Relaxed structures: Im-3m Li(100) on Pnma Mg2SiO4(100)

7 cells of Li(100) on 3 of Mg2SiO4(100), with [01-2] along [01-1]; the film is strained by +2.5% and −2.5% in the plane and +0.5% along its normal. The learned potential PET-MAD placed the film on the substrate, for up to three pairs of terminations. DFT then relaxed up to 6 Å on each side of the interface, with the rest of the substrate held and the rest of the film rigid, and the same atoms of each slab alone.

The interface (Li49Mg48O96Si24), relaxed in r2SCAN+rVV10:
217
Lattice="4.7394 5.9408 0 -9.4787 5.9408 0 0 0 44.8" pbc="T T F"
Mg -2.562 4.458 6.976
Mg 2.177 4.458 6.976
Mg -2.562 10.399 6.976
O -3.414 2.82 7.192
O 1.326 2.82 7.192
O -8.155 6.093 7.19
O -3.416 6.093 7.19
O 1.324 6.093 7.19
O -3.414 8.761 7.192
Si -7.503 7.426 7.865
Si -2.764 7.426 7.865
Si 1.975 7.426 7.865
O -1.175 1.486 8.023
O -5.915 7.426 8.023
O -1.175 7.426 8.023
O -6.012 4.456 8.368
O -1.272 4.456 8.368
O 3.467 4.456 8.368
Mg -0.036 0.046 8.853
Mg -0.035 2.926 8.853
Mg -4.775 5.987 8.853
Mg -0.036 5.987 8.853
Mg -4.774 8.867 8.853
Mg -0.035 8.867 8.853
O -8.211 7.426 9.384
O -3.471 7.426 9.384
O 1.268 7.426 9.384
O -3.624 4.456 9.768
O 1.115 4.456 9.768
O -3.624 10.397 9.768
Si -6.756 4.456 9.873
Si -2.016 4.456 9.873
Si 2.723 4.456 9.873
O -1.31 3.16 10.558
O -6.048 5.751 10.561
O -1.308 5.751 10.561
O 3.431 5.751 10.561
O -6.049 9.101 10.558
O -1.31 9.101 10.558
Mg -2.35 1.485 11.103
Mg -7.089 7.426 11.103
Mg -2.35 7.426 11.103
Mg -4.69 4.456 11.673
Mg 0.049 4.456 11.673
Mg -4.69 10.397 11.673
O -3.677 2.784 12.279
O 1.063 2.784 12.279
O -8.416 6.128 12.279
O -3.677 6.128 12.279
O 1.063 6.128 12.279
O -3.677 8.724 12.279
O -1.268 1.485 13.007
Si 0.347 1.485 12.982
O -6.008 7.426 13.007
Si -4.392 7.426 12.982
O -1.268 7.426 13.007
Si 0.347 7.426 12.982
O -5.793 4.456 13.384
O -1.053 4.456 13.384
O -5.793 10.396 13.384
Mg -2.37 2.97 13.934
Mg 2.37 2.97 13.934
Mg -7.109 5.941 13.934
Mg -2.37 5.941 13.934
Mg 2.37 5.941 13.934
Mg -2.37 8.911 13.934
O 1.053 1.485 14.483
O -3.686 7.426 14.483
O 1.053 7.426 14.483
Si -5.087 4.456 14.885
O -3.471 4.456 14.86
Si -0.347 4.456 14.885
O 1.268 4.456 14.86
Si -5.087 10.396 14.885
O -3.471 10.396 14.86
O -1.063 3.157 15.588
O -5.802 5.754 15.588
O -1.063 5.754 15.588
O 3.677 5.754 15.588
O -5.802 9.098 15.588
O -1.063 9.098 15.588
Mg -0.041 1.485 16.195
Mg -4.78 7.426 16.195
Mg -0.041 7.426 16.195
Mg -2.41 4.456 16.729
Mg 2.329 4.456 16.729
Mg -2.41 10.396 16.729
O -3.432 2.784 17.337
O 1.307 2.784 17.337
O -8.172 6.128 17.337
O -3.432 6.128 17.337
O 1.307 6.128 17.337
O -3.432 8.724 17.337
Si -7.456 7.426 18.04
Si -2.717 7.426 18.04
Si 2.022 7.426 18.04
O -1.101 1.485 18.065
O -5.841 7.426 18.065
O -1.101 7.426 18.065
O -6.056 4.456 18.442
O -1.316 4.456 18.442
O 3.423 4.456 18.442
Mg 0 0 18.991
Mg -4.739 2.97 18.991
Mg 0 2.97 18.991
Mg -4.739 5.941 18.991
Mg 0 5.941 18.991
Mg -4.739 8.911 18.991
O -8.162 7.426 19.541
O -3.423 7.426 19.541
O 1.316 7.426 19.541
Si -6.762 4.456 19.943
O -3.638 4.456 19.918
Si -2.022 4.456 19.943
O 1.101 4.456 19.918
Si 2.717 4.456 19.943
O -3.638 10.396 19.918
O -1.307 3.157 20.646
O -6.046 5.754 20.646
O -1.307 5.754 20.646
O 3.432 5.754 20.646
O -6.046 9.098 20.646
O -1.307 9.098 20.646
Mg -2.322 7.42 21.236
Mg -2.331 1.496 21.252
Mg -7.061 7.424 21.256
Mg -4.7 4.454 21.801
Mg 0.034 4.451 21.805
Mg -4.708 10.393 21.806
O -3.666 2.789 22.426
O 1.07 2.787 22.399
O -8.419 6.122 22.403
O -3.674 6.124 22.38
O 1.071 6.13 22.396
O -3.682 8.715 22.369
Si 0.358 1.488 23.089
O -6.001 7.424 23.138
Si -4.39 7.419 23.08
O -1.248 7.415 23.096
Si 0.364 7.425 23.113
O -1.254 1.49 23.153
O -5.798 4.489 23.532
O -1.055 4.412 23.558
O -5.789 10.389 23.579
Mg -2.362 5.925 24.026
Mg 2.39 5.926 23.998
Mg -2.347 8.918 23.961
Mg -2.374 2.97 24.13
Mg 2.367 2.977 24.1
Mg -7.123 5.925 24.102
O 1.07 1.488 24.586
O -3.64 7.423 24.562
O 1.075 7.406 24.618
Si -5.112 4.45 25.049
O -3.498 4.464 24.996
O 1.267 4.525 24.982
O -3.48 10.32 24.99
Si -0.346 4.498 25.058
Si -5.091 10.346 25.09
O -1.055 9.033 25.647
O -1.077 5.817 25.684
O -5.773 9.004 25.744
O 3.749 5.735 25.819
O -5.777 5.774 25.755
O -0.967 3.208 25.862
Mg 0.055 1.488 26.273
Mg -4.645 7.378 26.257
Mg -0.083 7.438 26.344
Li 2.041 5.285 26.628
Li -2.588 9.508 26.623
Li -2.513 4.692 26.67
Li -6.6 5.87 27.535
Li -6.495 8.836 27.572
Li -0.386 3.542 27.932
Li -5.11 11.409 28.054
Li -2.564 1.759 28.841
Li -0.97 6.187 29.107
Li -4.203 6.534 29.148
Li -0.478 9.147 29.093
Li -8.282 7.426 29.222
Li -3.706 9.359 29.258
Li 1.857 4.801 29.568
Li -3.028 4.333 30.686
Li -6.676 5.272 30.739
Li -6.001 8.575 30.811
Li -0.129 3.419 30.933
Li 4.152 5.98 30.96
Li 0.772 6.969 31.24
Li -2.451 7.719 31.216
Li -1.904 2.214 32.664
Li 2.158 4.76 32.664
Li -1.227 5.609 32.664
Li -4.613 6.457 32.664
Li -7.998 7.306 32.664
Li -0.55 9.004 32.664
Li -3.935 9.852 32.664
Li 0.126 3.49 34.358
Li -3.259 4.338 34.358
Li -6.644 5.187 34.358
Li 4.189 6.036 34.358
Li 0.803 6.884 34.358
Li -2.582 7.733 34.358
Li -5.967 8.582 34.358
Li -1.902 2.222 36.043
Li 2.16 4.768 36.043
Li -1.225 5.617 36.043
Li -4.611 6.466 36.043
Li -7.996 7.314 36.043
Li -0.548 9.012 36.043
Li -3.934 9.86 36.043
Li 0.129 3.496 37.898
Li -3.257 4.345 37.898
Li -6.642 5.193 37.898
Li 4.191 6.042 37.898
Li 0.806 6.891 37.898
Li -2.58 7.739 37.898
Li -5.965 8.588 37.898

The strained slab of Im-3m Li(100) alone (Li49), relaxed in r2SCAN+rVV10:
49
Lattice="4.7394 5.9408 0 -9.4787 5.9408 0 0 0 24" pbc="T T F"
Li 0.137 3.49 6.765
Li -3.248 4.339 6.765
Li -6.633 5.188 6.765
Li 4.199 6.036 6.765
Li 0.814 6.885 6.765
Li -2.571 7.734 6.765
Li -5.956 8.582 6.765
Li -1.894 2.216 8.621
Li 2.168 4.762 8.621
Li -1.217 5.611 8.621
Li -4.602 6.46 8.621
Li -7.987 7.308 8.621
Li -0.54 9.006 8.621
Li -3.925 9.854 8.621
Li 0.136 3.484 10.307
Li -3.249 4.333 10.307
Li -6.634 5.182 10.307
Li 4.198 6.03 10.307
Li 0.813 6.879 10.307
Li -2.572 7.728 10.307
Li -5.957 8.576 10.307
Li -1.895 2.208 12.001
Li 2.167 4.754 12.001
Li -1.218 5.603 12.001
Li -4.604 6.452 12.001
Li -7.989 7.3 12.001
Li -0.541 8.998 12.001
Li -3.926 9.846 12.001
Li 0.135 3.484 13.695
Li -3.25 4.333 13.695
Li -6.635 5.181 13.695
Li 4.198 6.03 13.695
Li 0.812 6.879 13.695
Li -2.573 7.727 13.695
Li -5.958 8.576 13.695
Li -1.894 2.216 15.379
Li 2.169 4.763 15.379
Li -1.216 5.611 15.379
Li -4.602 6.46 15.379
Li -7.987 7.309 15.379
Li -0.539 9.006 15.379
Li -3.925 9.855 15.379
Li 0.138 3.49 17.235
Li -3.248 4.339 17.235
Li -6.633 5.188 17.235
Li 4.2 6.036 17.235
Li 0.815 6.885 17.235
Li -2.571 7.734 17.235
Li -5.956 8.582 17.235
